Relaxed crystal structures

Al2GeS (I-42d), relaxed in r2SCAN:
{"group": "I-42d", "cell": {"a": 5.563, "c": 11.317}, "sites": [["Al", "8d", 0.2485, 0.25, 0.125], ["Ge", "4a", 0, 0, 0], ["S", "4b", 0, 0, 0.5]]}

CdAl2S4 (Fd-3m), relaxed in r2SCAN:
{"group": "Fd-3m", "origin": 2, "cell": {"a": 10.3}, "sites": [["Cd", "8a", 0.125, 0.125, 0.125], ["Al", "16d", 0.5, 0.5, 0.5], ["S", "32e", 0.2643, 0.2643, 0.2643]]}

CdAl2Se4 (I-4), relaxed in r2SCAN:
{"group": "I-4", "cell": {"a": 5.819, "c": 10.774}, "sites": [["Cd", "2a", 0, 0, 0], ["Al", "2b", 0, 0, 0.5], ["Al", "2c", 0, 0.5, 0.25], ["Se", "8g", 0.2309, 0.2308, 0.3637]]}

SrAl2S4 (Cccm), relaxed in r2SCAN:
{"group": "Cccm", "cell": {"a": 5.936, "b": 10.555, "c": 10.584}, "sites": [["Sr", "4a", 0, 0, 0.25], ["Al", "8l", 0.001, 0.2606, 0], ["S", "8k", 0.25, 0.25, 0.1614], ["S", "8l", 0.2337, 0.911, 0]]}

BiAl2S4 (P4/nnc), relaxed in r2SCAN:
{"group": "P4/nnc", "origin": 2, "cell": {"a": 7.621, "c": 11.944}, "sites": [["Bi", "4e", 0.25, 0.25, 0.1188], ["Al", "4c", 0.25, 0.75, 0.75], ["Al", "4d", 0.25, 0.75, 0], ["S", "16k", 0.0895, 0.5944, 0.6251]]}

MgAl2S4 (Pnma), relaxed in r2SCAN:
{"group": "Pnma", "cell": {"a": 12.549, "b": 7.234, "c": 5.925}, "sites": [["Mg", "4c", 0.2347, 0.25, 0.4979], ["Al", "4a", 0, 0, 0], ["Al", "4c", 0.4149, 0.25, 0.91], ["S", "4c", 0.0739, 0.25, 0.7711], ["S", "4c", 0.4158, 0.25, 0.2868], ["S", "8d", 0.158, 0.5048, 0.2396]]}

CuAlTe2 (I-42d), relaxed in r2SCAN:
{"group": "I-42d", "cell": {"a": 6.042, "c": 12.011}, "sites": [["Cu", "4a", 0, 0, 0], ["Al", "4b", 0, 0, 0.5], ["Te", "8d", 0.2417, 0.25, 0.125]]}

ZnAl2Se4 (I-4), relaxed in r2SCAN:
{"group": "I-4", "cell": {"a": 5.571, "c": 10.909}, "sites": [["Zn", "2a", 0, 0, 0], ["Al", "2b", 0, 0, 0.5], ["Al", "2c", 0, 0.5, 0.25], ["Se", "8g", 0.2385, 0.2511, 0.6313]]}

HgAl2S4 (I-4), relaxed in r2SCAN:
{"group": "I-4", "cell": {"a": 5.581, "c": 10.233}, "sites": [["Hg", "2a", 0, 0, 0], ["Al", "2b", 0, 0, 0.5], ["Al", "2c", 0, 0.5, 0.25], ["S", "8g", 0.2331, 0.2199, 0.6352]]}

AgAlTe2 (I-42d), relaxed in r2SCAN:
{"group": "I-42d", "cell": {"a": 6.378, "c": 12.084}, "sites": [["Ag", "4a", 0, 0, 0], ["Al", "4b", 0, 0, 0.5], ["Te", "8d", 0.2718, 0.25, 0.125]]}

AgAlSe2 (I-42d), relaxed in r2SCAN:
{"group": "I-42d", "cell": {"a": 6, "c": 10.939}, "sites": [["Ag", "4a", 0, 0, 0], ["Al", "4b", 0, 0, 0.5], ["Se", "8d", 0.2876, 0.25, 0.125]]}

HgAl2Te4 (I-4), relaxed in r2SCAN:
{"group": "I-4", "cell": {"a": 6.234, "c": 11.864}, "sites": [["Hg", "2a", 0, 0, 0], ["Al", "2b", 0, 0, 0.5], ["Al", "2c", 0, 0.5, 0.25], ["Te", "8g", 0.2271, 0.2428, 0.6374]]}
